Relaxed crystal structures

LaNiO3 (R-3c), relaxed in PBEsol:
{"group": "R-3c", "cell": {"a": 5.411, "c": 12.942}, "sites": [["La", "6a", 0, 0, 0.25], ["Ni", "6b", 0, 0, 0], ["O", "18e", 0.5493, 0, 0.25]]}

Sr2NiPdH6 (Fm-3m), relaxed in r2SCAN:
{"group": "Fm-3m", "cell": {"a": 7.484}, "sites": [["Sr", "8c", 0.25, 0.25, 0.25], ["Ni", "4a", 0, 0, 0], ["Pd", "4b", 0.5, 0.5, 0.5], ["H", "24e", 0.2295, 0, 0]]}

Hg4Ni4OF13 (F-43m), relaxed in r2SCAN:
{"group": "F-43m", "cell": {"a": 10.445}, "sites": [["Hg", "16e", 0.121, 0.121, 0.121], ["Ni", "16e", 0.6249, 0.6249, 0.6249], ["O", "4a", 0, 0, 0], ["F", "4c", 0.25, 0.25, 0.25], ["F", "24f", 0.3039, 0, 0], ["F", "24g", 0.5511, 0.25, 0.25]]}

Sr3LaNi4H12 (Im-3m), relaxed in r2SCAN:
{"group": "Im-3m", "cell": {"a": 7.329}, "sites": [["La", "2a", 0, 0, 0], ["Sr", "6b", 0, 0.5, 0.5], ["Ni", "8c", 0.25, 0.25, 0.25], ["H", "24h", 0, 0.2477, 0.2477]]}

Sr4Ni3H12 (Im-3m), relaxed in r2SCAN:
{"group": "Im-3m", "cell": {"a": 7.374}, "sites": [["Ni", "6b", 0, 0.5, 0.5], ["Sr", "8c", 0.25, 0.25, 0.25], ["H", "12d", 0.25, 0, 0.5], ["H", "12e", 0.2844, 0, 0]]}

Sr8Ni7H24 (Pm-3m), relaxed in PBEsol:
{"group": "Pm-3m", "cell": {"a": 7.283}, "sites": [["Sr", "8g", 0.2493, 0.2493, 0.2493], ["Ni", "3d", 0.5, 0, 0], ["Ni", "3c", 0, 0.5, 0.5], ["Ni", "1b", 0.5, 0.5, 0.5], ["H", "6e", 0.2826, 0, 0], ["H", "12h", 0.2623, 0.5, 0], ["H", "6f", 0.257, 0.5, 0.5]]}

Sr16Ni13H48 (Fm-3m), relaxed in PBEsol:
{"group": "Fm-3m", "cell": {"a": 14.572}, "sites": [["Sr", "32f", 0.1258, 0.1258, 0.1258], ["Sr", "32f", 0.376, 0.376, 0.376], ["Ni", "4a", 0, 0, 0], ["Ni", "24e", 0.2484, 0, 0], ["Ni", "24d", 0, 0.25, 0.25], ["H", "24e", 0.1253, 0, 0], ["H", "24e", 0.3599, 0, 0], ["H", "48g", 0.1087, 0.25, 0.25], ["H", "96j", 0, 0.122, 0.2484]]}

Ba4Ni3H12 (Im-3m), relaxed in PBEsol:
{"group": "Im-3m", "cell": {"a": 7.665}, "sites": [["Ni", "6b", 0, 0.5, 0.5], ["Ba", "8c", 0.25, 0.25, 0.25], ["H", "12d", 0.25, 0, 0.5], ["H", "12e", 0.2931, 0, 0]]}

Sr8Ni7H24 (Pm-3m), relaxed in r2SCAN:
{"group": "Pm-3m", "cell": {"a": 7.365}, "sites": [["Sr", "8g", 0.2501, 0.2501, 0.2501], ["Ni", "3d", 0.5, 0, 0], ["Ni", "3c", 0, 0.5, 0.5], ["Ni", "1b", 0.5, 0.5, 0.5], ["H", "6e", 0.2855, 0, 0], ["H", "12h", 0.267, 0.5, 0], ["H", "6f", 0.2612, 0.5, 0.5]]}

Sr8Ni7H24 (P-3m1), relaxed in r2SCAN:
{"group": "P-3m1", "cell": {"a": 5.163, "c": 17.04}, "sites": [["Ni", "1a", 0, 0, 0], ["Ni", "2d", "1/3", "2/3", 0.1242], ["Ni", "2d", "2/3", "1/3", 0.2483], ["Ni", "2c", 0, 0, 0.3732], ["Sr", "2d", "2/3", "1/3", 0.062], ["Sr", "2c", 0, 0, 0.1856], ["Sr", "2d", "1/3", "2/3", 0.3114], ["Sr", "2d", "2/3", "1/3", 0.4397], ["H", "6i", 0.1668, 0.8332, 0.062], ["H", "6i", 0.4997, 0.5003, 0.186], ["H", "6i", 0.8304, 0.1696, 0.3082], ["H", "6i", 0.1583, 0.8417, 0.4256]]}

Sr8Ni7H24 (I4/mmm), relaxed in r2SCAN:
{"group": "I4/mmm", "cell": {"a": 7.355, "c": 14.741}, "sites": [["Sr", "16m", 0.2488, 0.2488, 0.125], ["Ni", "4c", 0, 0.5, 0], ["Ni", "2b", 0, 0, 0.5], ["Ni", "4e", 0, 0, 0.2518], ["Ni", "4d", 0, 0.5, 0.25], ["H", "8i", 0.2852, 0, 0], ["H", "8j", 0.2691, 0.5, 0], ["H", "4e", 0, 0, 0.1429], ["H", "4e", 0, 0, 0.364], ["H", "8g", 0, 0.5, 0.1321], ["H", "16n", 0, 0.2553, 0.2514]]}
